Relaxed point defects in CaCu2Ga3 (P6/mmm)

Each is one defect in a periodic cell, named by the atoms that it adds and removes. Nearby atoms may have rearranged, and its site needn't be the most stable one. Unless it was free, the lattice is the bulk crystal's, which may come from another functional.

One interstitial H atom (Ca6Cu12Ga18H), relaxed in r2SCAN with the lattice free:
37
Lattice="0 0 -8.086 -0.0299 -9.2663 0 -7.9802 4.6075 0" pbc="T T T"
Cu -2.704 -7.699 -8.082
Cu -0.039 -6.165 -8.076
Ca -2.702 -4.625 -8.055
Cu -5.375 -3.109 -8.082
Cu -0.048 -3.067 -8.075
Cu -2.625 -1.579 -8.063
Ca -5.335 -0.014 -8.074
Ca -0.026 0.01 -8.055
Cu -5.341 3.082 -8.076
Ga -1.37 -6.953 -6.054
Ga -5.353 -4.637 -6.054
Ga -6.688 -2.324 -6.054
Ga -4.031 -2.3 -6.054
Ga -1.345 -2.318 -6.054
Ga -7.994 -0.016 -6.054
Ga -2.703 0 -6.054
Ga -6.663 2.29 -6.054
Ga -4.011 2.313 -6.054
Ca -2.702 -4.625 -4.054
Ca -0.026 0.011 -4.054
Cu -2.704 -7.699 -4.026
Cu -0.039 -6.165 -4.033
Cu -5.375 -3.109 -4.026
Cu -0.048 -3.067 -4.033
Cu -2.625 -1.579 -4.046
Ca -5.335 -0.014 -4.034
Cu -5.341 3.082 -4.033
Ga -4.015 -6.87 -2.011
Ga -1.401 -6.849 -2.011
Ga -5.459 -4.662 -2.011
Ga -6.748 -2.389 -2.011
Ga -4.027 -2.383 -2.011
Ga -1.373 -2.302 -2.011
H -4.4 -0.554 -2.011
Ga -7.966 -0.001 -2.011
Ga -2.63 0.038 -2.011
Ga -6.662 2.258 -2.011
